Relaxed crystal structures

Mn2O3(OH) (P21/m), relaxed in r2SCAN+U:
{"group": "P2_1/m", "cell": {"a": 9.934, "b": 2.87, "c": 4.626, "beta": 88.46}, "sites": [["Mn", "2e", 0.8404, 0.25, 0.0281], ["Mn", "2e", 0.3756, 0.25, 0.4824], ["O", "2e", 0.0692, 0.25, 0.2006], ["O", "2e", 0.2087, 0.25, 0.7206], ["O", "2e", 0.548, 0.25, 0.2997], ["O", "2e", 0.6905, 0.25, 0.7304], ["H", "2e", 0.103, 0.25, 0.3988]]}
